Relaxed surfaces of SnHf2O6 (P42/mnm)

Miller indices refer to the conventional cell with roughly a = 4.8 Å, c = 9.6 Å. A slab's termination, or an adsorbate's site, needn't be the most stable one. Unless it was free, the lattice is the bulk crystal's, which may come from another functional.

A (110) slab (12 Hf, 36 O and 6 Sn atoms), relaxed in RPBE:
54
Lattice="6.9407 0 0 0 9.7703 0 0 0 24.641" pbc="T T F"
O 0 0 7.534
O 0 3.254 7.544
O 0 6.516 7.544
Hf 0 1.621 8.667
O 2.188 1.614 8.682
O 4.752 1.614 8.682
Sn 0 4.885 8.741
O 2.198 4.885 8.699
O 4.743 4.885 8.699
Hf 0 8.149 8.667
O 2.188 8.157 8.682
O 4.752 8.157 8.682
Sn 3.47 0 8.921
Hf 3.47 3.271 8.975
Hf 3.47 6.499 8.975
O 0 0 10.247
O 0 3.296 10.225
O 0 6.474 10.225
O 3.47 0 10.981
O 3.47 3.26 10.952
O 3.47 6.51 10.952
Sn 0 0 12.32
Hf 3.47 1.6 12.32
O 1.396 1.655 12.32
O 5.545 1.655 12.32
Hf 0 3.248 12.32
O 1.413 4.885 12.32
Sn 3.47 4.885 12.32
O 5.528 4.885 12.32
Hf 0 6.523 12.32
O 1.396 8.115 12.32
O 5.545 8.115 12.32
Hf 3.47 8.17 12.32
O 3.47 0 13.66
O 3.47 3.26 13.689
O 3.47 6.51 13.689
O 0 0 14.394
O 0 3.296 14.416
O 0 6.474 14.416
Sn 3.47 0 15.72
Hf 3.47 3.271 15.666
Hf 3.47 6.499 15.666
Sn 0 4.885 15.9
O 2.198 4.885 15.942
O 4.743 4.885 15.942
Hf 0 1.621 15.974
O 2.188 1.614 15.959
O 4.752 1.614 15.959
Hf 0 8.149 15.974
O 2.188 8.157 15.959
O 4.752 8.157 15.959
O 0 0 17.107
O 0 3.254 17.097
O 0 6.516 17.097

A (110) slab with H added as an adsorbate (1 H, 12 Hf, 36 O and 6 Sn atoms, net moment 1 μB), relaxed in RPBE with the first 36 atoms held:
55
Lattice="6.9407 0 0 0 9.7703 0 0 0 24.641" pbc="T T F"
O 0 0 6.284
O 0 3.254 6.294
O 0 6.516 6.294
Hf 0 1.621 7.417
O 2.188 1.614 7.432
O 4.752 1.614 7.432
O 2.198 4.885 7.449
O 4.743 4.885 7.449
Hf 0 8.149 7.417
O 2.188 8.157 7.432
O 4.752 8.157 7.432
Sn 0 4.885 7.491
Sn 3.47 0 7.671
Hf 3.47 3.271 7.725
Hf 3.47 6.499 7.725
O 0 0 8.997
O 0 3.296 8.975
O 0 6.474 8.975
O 3.47 0 9.731
O 3.47 3.26 9.702
O 3.47 6.51 9.702
Sn 0 0 11.07
Hf 3.47 1.6 11.07
O 1.396 1.655 11.07
O 5.545 1.655 11.07
Hf 0 3.248 11.07
O 1.413 4.885 11.07
Sn 3.47 4.885 11.07
O 5.528 4.885 11.07
Hf 0 6.523 11.07
O 1.396 8.115 11.07
O 5.545 8.115 11.07
Hf 3.47 8.17 11.07
O 3.47 0 12.41
O 3.47 3.26 12.439
O 3.47 6.51 12.439
O 0 3.286 13.169
O 0 6.462 13.23
O 0 9.765 13.151
Hf 3.47 3.287 14.416
Hf 3.47 6.523 14.409
Sn 3.472 0.024 14.631
Sn 0 4.861 14.587
Hf 0 8.276 14.6
O 2.132 1.767 14.691
O 4.811 1.767 14.69
O 2.17 4.914 14.727
O 4.771 4.914 14.729
O 2.114 8.038 14.689
O 4.828 8.037 14.689
Hf 0.001 1.725 14.78
O 0 0.025 15.841
O 0 3.343 15.922
O 0.002 6.516 15.933
H 6.935 6.343 16.884
